Relaxed point defects in Zn2P2O7 (C2/c)

Each is one defect in a periodic cell, named by the atoms that it adds and removes. Nearby atoms may have rearranged, and its site needn't be the most stable one. Unless it was free, the lattice is the bulk crystal's, which may come from another functional.

One O vacancy (O55P16Zn16), loosely relaxed in r2SCAN:
87
Lattice="-4.1297 0 -8.6941 6.7779 -8.2583 -0.0368 -6.7779 -8.2583 0.0368" pbc="T T T"
Zn -4.301 -10.818 -8.59
Zn -0.868 -6.72 -8.556
Zn -4.459 -2.641 -8.542
Zn -8.003 -6.75 -8.417
O 0.271 -5.306 -7.788
O 0.487 -11.183 -7.704
O -6.136 -11.077 -7.691
O -3.198 -9.473 -7.73
O -2.774 -7 -7.689
O -3.163 -15.23 -7.619
O -6.84 -5.384 -7.636
O -3.557 -1.199 -7.639
O -3.628 -12.419 -7.457
O 0.027 -8.277 -7.535
O -7.096 -8.325 -7.423
O -3.665 -4.238 -7.449
P 0.015 -12.375 -6.881
P -6.631 -12.303 -6.928
P -3.272 -8.214 -6.912
P 3.117 -8.197 -6.859
O -1.374 -3.682 -6.69
O -4.79 -7.878 -6.514
O -1.431 -11.941 -6.371
P 0.859 -8.204 -6.239
P -2.821 -4.115 -6.178
P -2.95 -12.304 -6.095
P -6.308 -8.215 -6.115
O -5.953 -12.418 -5.567
O -2.486 -8.323 -5.603
O 3.95 -8.278 -5.564
O -5.919 -4.238 -5.574
O 0.751 -9.462 -5.42
O 0.359 -6.979 -5.443
O -2.742 -5.383 -5.386
O -3.291 -2.922 -5.354
O -3.072 -13.566 -5.272
O -3.446 -11.078 -5.334
O -6.378 -9.474 -5.295
O -6.804 -7.002 -5.337
Zn -1.58 -6.752 -4.611
Zn -1.927 -14.979 -4.507
Zn 1.65 -10.904 -4.515
Zn -5.275 -10.82 -4.432
Zn -2.352 -9.761 -4.179
Zn -5.762 -5.676 -4.159
Zn 1.254 -5.635 -4.218
Zn -2.287 -1.555 -4.219
O -0.827 -13.62 -3.374
O -1.166 -11.12 -3.419
O -1.217 -2.978 -3.382
O 2.688 -9.563 -3.295
O -4.164 -9.504 -3.287
O 2.303 -7.053 -3.337
O -4.657 -7.042 -3.342
O -0.677 -5.432 -3.343
O 5.203 -8.21 -3.209
O 1.817 -12.352 -3.129
O -1.551 -8.158 -3.138
O 1.783 -4.021 -3.083
P -1.242 -12.374 -2.597
P -1.235 -4.239 -2.568
P -4.665 -8.285 -2.513
P 2.2 -8.329 -2.549
O -2.729 -12.691 -2.164
O 0.688 -8.696 -2.227
O -2.726 -4.662 -2.162
O -6.142 -8.699 -2.101
P -0.791 -8.287 -1.817
P -4.216 -4.236 -1.759
P -0.875 -0.068 -1.816
P -4.217 -12.377 -1.731
O -0.461 -12.274 -1.284
O -3.905 -8.158 -1.191
O 2.901 -8.212 -1.193
O -0.491 -4.091 -1.235
O -1.364 -1.302 -1.072
O -0.978 -15.307 -1.031
O 2.543 -11.232 -0.983
O -1.292 -9.506 -1.041
O -0.804 -7.044 -0.986
O -4.776 -5.429 -0.985
O 2.146 -5.365 -0.991
O -4.295 -11.123 -0.911
Zn 0.069 -13.889 -0.152
Zn -3.111 -9.765 -0.153
Zn 0.299 -5.681 -0.168
Zn 3.617 -9.814 -0.141

One O vacancy (O55P16Zn16, charge +1, atomic moments summing to 0.6 μB), loosely relaxed in r2SCAN:
87
Lattice="-4.1297 0 -8.6941 6.7779 -8.2583 -0.0368 -6.7779 -8.2583 0.0368" pbc="T T T"
Zn -4.48 -10.99 -8.639
Zn -0.897 -6.735 -8.618
Zn -7.746 -6.711 -8.547
Zn -4.323 -2.593 -8.55
O -2.835 -7.107 -7.764
O -2.836 -15.255 -7.697
O -6.236 -11.132 -7.667
O 0.612 -11.128 -7.71
O 0.156 -5.362 -7.744
O -6.67 -5.338 -7.691
O -3.213 -1.229 -7.729
O -3.617 -12.376 -7.53
O -0.305 -8.361 -7.459
O -3.644 -4.233 -7.454
O -7.055 -8.327 -7.434
P -3.312 -16.483 -6.921
P 0.099 -12.332 -6.924
P 0.086 -4.11 -6.92
P -3.338 -8.158 -6.798
O 1.964 -7.874 -6.584
O -1.389 -11.885 -6.542
O -4.83 -7.81 -6.451
O -1.397 -3.748 -6.511
P -2.886 -12.268 -6.179
P -6.348 -8.219 -6.088
P 0.477 -8.24 -6.145
P -2.891 -4.133 -6.127
O -5.905 -12.471 -5.578
O -9.34 -8.326 -5.554
O -5.933 -4.207 -5.561
O -2.53 -8.323 -5.525
O -2.955 -13.527 -5.372
O -3.4 -11.027 -5.443
O 0.01 -7.013 -5.36
O -2.937 -5.421 -5.354
O -6.382 -9.489 -5.296
O 0.438 -9.493 -5.323
O -6.808 -6.996 -5.318
O -3.36 -2.921 -5.331
Zn -1.908 -14.964 -4.512
Zn -5.261 -10.851 -4.453
Zn 1.569 -10.854 -4.513
Zn -1.817 -6.712 -4.402
Zn -5.694 -5.673 -4.176
Zn 1.099 -5.68 -4.233
Zn -2.27 -1.551 -4.227
Zn -2.321 -9.821 -4.145
O -0.786 -13.677 -3.395
O 2.649 -9.523 -3.369
O -4.525 -7.02 -3.366
O 2.263 -7.031 -3.42
O -1.123 -2.898 -3.406
O -1.232 -11.19 -3.341
O -4.168 -9.516 -3.328
O -0.764 -5.386 -3.32
O 5.183 -8.188 -3.162
O 1.776 -12.296 -3.106
O 1.793 -4.067 -3.129
O -1.577 -8.232 -3.045
P -1.273 -12.486 -2.589
P 2.204 -8.288 -2.597
P -1.219 -4.137 -2.563
P -4.612 -8.279 -2.548
O -2.75 -12.877 -2.18
O 0.706 -8.615 -2.16
O -2.724 -4.444 -2.156
O -6.108 -8.6 -2.147
P 2.551 -4.195 -1.808
P -4.231 -4.134 -1.754
P -0.839 -0.03 -1.805
P -0.78 -8.283 -1.742
O -0.496 -12.413 -1.276
O 2.969 -8.189 -1.276
O -3.838 -8.192 -1.229
O -0.452 -4.029 -1.246
O -0.94 -15.299 -0.971
O -4.242 -11.188 -0.963
O 2.46 -11.135 -0.957
O -0.89 -7.009 -0.959
O -4.68 -5.375 -0.987
O 2.071 -5.411 -1.017
O -1.273 -1.273 -1.03
O -1.183 -9.497 -0.882
Zn 0.247 -13.974 -0.165
Zn 3.706 -9.818 -0.201
Zn 0.23 -5.645 -0.164
Zn -3.2 -9.791 -0.098

One O vacancy (O55P16Zn16, charge +2), loosely relaxed in r2SCAN:
87
Lattice="-4.1297 0 -8.6941 6.7779 -8.2583 -0.0368 -6.7779 -8.2583 0.0368" pbc="T T T"
Zn -1.03 -6.701 -8.682
Zn -4.471 -10.969 -8.507
Zn -4.131 -2.493 -8.528
O -3.278 -9.572 -7.868
O -9.36 -9.54 -7.796
O -2.981 -7.037 -7.832
O 0.695 -11.049 -7.695
O -9.173 -6.993 -7.697
O -6.403 -5.314 -7.718
O -0.084 -5.33 -7.736
O -6.327 -11.12 -7.624
O -0.404 -8.333 -7.479
O -3.583 -4.128 -7.483
O -3.683 -12.542 -7.404
O -7.215 -8.411 -7.185
P -3.35 -8.303 -7.111
P -8.922 -8.318 -7.037
P -0.012 -4.108 -6.886
P -6.608 -4.031 -6.939
O -1.373 -11.99 -6.776
O -4.793 -8.063 -6.512
O -1.432 -3.709 -6.286
P -2.795 -12.373 -6.171
P -2.971 -4.027 -6.085
P -0.663 -8.317 -5.989
P -6.236 -8.305 -5.912
O -2.371 -8.4 -5.837
O -5.902 -12.536 -5.617
O -9.183 -8.334 -5.546
O -5.999 -4.133 -5.54
O -3.251 -11.122 -5.401
O -3.504 -2.793 -5.362
O -2.736 -13.593 -5.317
O -0.398 -6.996 -5.325
O -3.163 -5.315 -5.313
O -6.304 -9.571 -5.151
O -0.232 -9.545 -5.231
O -6.611 -7.038 -5.196
Zn -5.107 -10.964 -4.513
Zn 1.325 -10.751 -4.534
Zn -1.786 -14.963 -4.37
Zn 0.945 -5.741 -4.303
Zn -5.564 -5.601 -4.177
Zn -2.222 -9.941 -4.093
Zn -2.215 -6.505 -4.102
Zn -2.463 -1.525 -4.134
O 2.132 -7.008 -3.465
O -4.085 -9.501 -3.382
O 2.398 -9.475 -3.417
O -4.273 -6.987 -3.412
O -0.642 -13.726 -3.254
O -0.79 -5.317 -3.327
O -1.264 -2.821 -3.338
O -1.166 -11.272 -3.241
O 1.842 -4.155 -3.236
O 1.794 -12.237 -3.135
O -1.657 -8.184 -3.09
O 5.155 -8.179 -3.057
P -4.504 -8.264 -2.599
P 2.065 -8.226 -2.593
P -1.217 -12.555 -2.467
P -1.24 -4.082 -2.542
O -6.039 -8.451 -2.309
O -2.726 -12.992 -2.159
O -2.726 -4.547 -2.173
O 0.587 -8.433 -2.025
P 2.543 -4.292 -1.893
P -4.209 -4.082 -1.794
P -0.948 -8.259 -1.734
P -7.514 -8.231 -1.737
O 2.947 -8.176 -1.345
O -3.797 -8.185 -1.242
O -0.473 -3.975 -1.234
O -0.51 -12.418 -1.127
O -4.284 -11.266 -1.083
O 1.962 -5.463 -1.11
O 2.594 -11.08 -1.035
O -1.359 -9.499 -0.951
O -4.652 -5.317 -1.005
O -0.79 -15.269 -0.905
O -1.186 -6.983 -0.921
O -1.076 -1.219 -0.949
Zn -3.219 -9.934 -0.238
Zn 3.787 -9.777 -0.239
Zn -3.231 -6.506 -0.23
Zn 0.398 -14.002 -0.062
Zn 0.101 -5.591 -0.144

One O vacancy (O55P16Zn16, charge -2), loosely relaxed in r2SCAN:
87
Lattice="-4.1297 0 -8.6941 6.7779 -8.2583 -0.0368 -6.7779 -8.2583 0.0368" pbc="T T T"
Zn -3.848 -5.662 -8.681
Zn -7.654 -6.772 -8.558
Zn -1.052 -6.723 -8.5
Zn -4.391 -2.586 -8.481
O -3.278 -9.382 -8.306
O -2.723 -15.253 -7.673
O -6.17 -11.141 -7.721
O 0.546 -11.131 -7.692
O -6.651 -5.35 -7.686
O 0.11 -5.344 -7.75
O -3.265 -1.221 -7.703
O -2.777 -7.033 -7.586
O -3.641 -12.484 -7.515
O -0.277 -8.352 -7.459
O -7.133 -8.404 -7.424
O -3.636 -4.223 -7.327
P -3.255 -8.452 -7.047
P -3.29 -16.453 -6.928
P 0.073 -12.352 -6.916
P -6.664 -12.334 -6.908
O 1.998 -7.705 -6.738
O -4.872 -7.859 -6.567
O -1.417 -11.976 -6.533
O -1.364 -3.642 -6.548
P -2.926 -12.33 -6.17
P 0.578 -8.196 -6.197
P -6.304 -8.244 -6.133
P -2.798 -4.138 -6.044
O -5.891 -12.445 -5.598
O -5.952 -4.217 -5.551
O -3.398 -11.078 -5.457
O 0.746 -9.474 -5.453
O -2.648 -0.084 -5.549
O -6.856 -7.031 -5.356
O 0.121 -6.994 -5.386
O -2.999 -13.57 -5.325
O -6.381 -9.498 -5.289
O -2.69 -5.401 -5.258
O -3.309 -2.938 -5.237
Zn -1.861 -7.208 -4.649
Zn -1.924 -14.994 -4.495
Zn 1.59 -10.902 -4.476
Zn -5.163 -10.794 -4.494
Zn -2.149 -9.543 -4.475
Zn -5.777 -5.728 -4.204
Zn 1.117 -5.654 -4.228
Zn -2.341 -1.546 -4.13
O -0.825 -13.676 -3.377
O -1.231 -11.188 -3.442
O 2.314 -7.009 -3.447
O -4.127 -9.532 -3.307
O 2.519 -9.513 -3.287
O -4.766 -7.087 -3.295
O -0.57 -5.334 -3.257
O -1.189 -2.885 -3.281
O 1.862 -12.399 -3.148
O -4.918 -12.275 -3.104
O 5.126 -8.2 -3.115
P -1.254 -12.422 -2.609
P 2.071 -8.227 -2.586
O -1.882 -7.576 -2.646
P -4.696 -8.369 -2.528
P -1.15 -4.177 -2.509
O 0.512 -8.374 -2.32
O -6.195 -8.866 -2.191
O -2.651 -4.628 -2.169
O -2.714 -12.79 -2.089
P -4.133 -4.239 -1.798
P 2.555 -4.161 -1.794
P -0.844 -0.088 -1.786
P -0.941 -8.103 -1.631
O -0.421 -12.335 -1.32
O 2.819 -8.14 -1.253
O -4.05 -8.238 -1.153
O -1.381 -9.484 -1.114
O -0.463 -4.025 -1.14
O -0.761 -15.317 -1.023
O 2.597 -11.227 -1.044
O -4.627 -5.435 -0.992
O 2.054 -5.392 -1.042
O -4.302 -11.185 -0.907
O -1.384 -1.236 -0.942
O -0.831 -7.099 -0.514
Zn 0.321 -13.948 -0.184
Zn -3.156 -9.804 -0.168
Zn 3.523 -9.773 -0.169
Zn -0.256 -10.863 0.002

One O vacancy (O55P16Zn16, charge -1, atomic moments summing to 0.7 μB), loosely relaxed in r2SCAN:
87
Lattice="-4.1297 0 -8.6941 6.7779 -8.2583 -0.0368 -6.7779 -8.2583 0.0368" pbc="T T T"
Zn -7.717 -6.743 -8.558
Zn -0.986 -6.694 -8.598
Zn -4.276 -10.794 -8.513
Zn -4.401 -2.593 -8.511
O -2.863 -6.963 -7.889
O 0.158 -5.356 -7.764
O -2.79 -15.266 -7.699
O -6.171 -11.135 -7.658
O 0.532 -11.141 -7.714
O -6.669 -5.356 -7.691
O -3.348 -1.208 -7.671
O -3.156 -9.447 -7.618
O -3.64 -12.475 -7.456
O -0.266 -8.334 -7.489
O -7.067 -8.353 -7.429
O -3.659 -4.211 -7.424
P -3.325 -16.444 -6.897
P -6.671 -12.36 -6.899
P 0.071 -12.357 -6.915
P -3.222 -8.1 -6.884
O 1.972 -7.689 -6.586
O -1.393 -3.719 -6.567
O -1.408 -11.974 -6.497
O -4.812 -7.815 -6.544
P 0.52 -8.206 -6.182
P -2.901 -12.38 -6.12
P -6.273 -8.214 -6.123
P -2.863 -4.147 -6.118
O -5.937 -12.497 -5.569
O -5.925 -4.218 -5.569
O -2.593 -0.073 -5.563
O 0.627 -9.485 -5.421
O -0.062 -7.048 -5.375
O -2.921 -13.656 -5.338
O -3.405 -11.192 -5.325
O -6.326 -9.472 -5.3
O -6.777 -7 -5.334
O -2.85 -5.43 -5.34
O -3.336 -2.947 -5.294
Zn -2.055 -7.24 -4.877
Zn -1.822 -14.991 -4.473
Zn 1.57 -10.883 -4.489
Zn -5.211 -10.842 -4.486
Zn -2.167 -9.792 -4.331
Zn -5.693 -5.689 -4.176
Zn 0.959 -5.683 -4.183
Zn -2.321 -1.548 -4.184
O -1.063 -11.166 -3.379
O -4.584 -7.069 -3.368
O 2.186 -7.022 -3.434
O -1.18 -2.89 -3.363
O -0.739 -13.664 -3.308
O -4.136 -9.544 -3.318
O 2.592 -9.512 -3.339
O -0.777 -5.384 -3.289
O 1.811 -12.333 -3.117
O 5.179 -8.191 -3.136
O 1.776 -4.023 -3.132
O -1.645 -8.095 -3.026
P -1.194 -12.41 -2.556
P 2.133 -8.262 -2.587
P -1.226 -4.154 -2.55
P -4.623 -8.331 -2.549
O -2.717 -12.731 -2.23
O -6.129 -8.695 -2.146
O 0.645 -8.561 -2.137
O -2.722 -4.465 -2.087
P -4.208 -12.388 -1.798
P -0.837 -0.052 -1.777
P -0.869 -8.231 -1.739
P -4.229 -4.162 -1.744
O 2.937 -8.156 -1.29
O -0.478 -12.309 -1.208
O -3.888 -8.202 -1.215
O -0.46 -4.008 -1.224
O 2.109 -5.362 -1.068
O -0.874 -15.304 -0.968
O 2.419 -11.157 -0.966
O -4.248 -11.148 -0.951
O -1.269 -9.502 -0.972
O -4.696 -5.395 -0.98
O -1.339 -1.262 -0.997
O -0.979 -7.006 -0.873
Zn 3.561 -9.793 -0.152
Zn 0.215 -5.619 -0.194
Zn 0.23 -13.93 -0.133
Zn -3.103 -9.806 -0.137
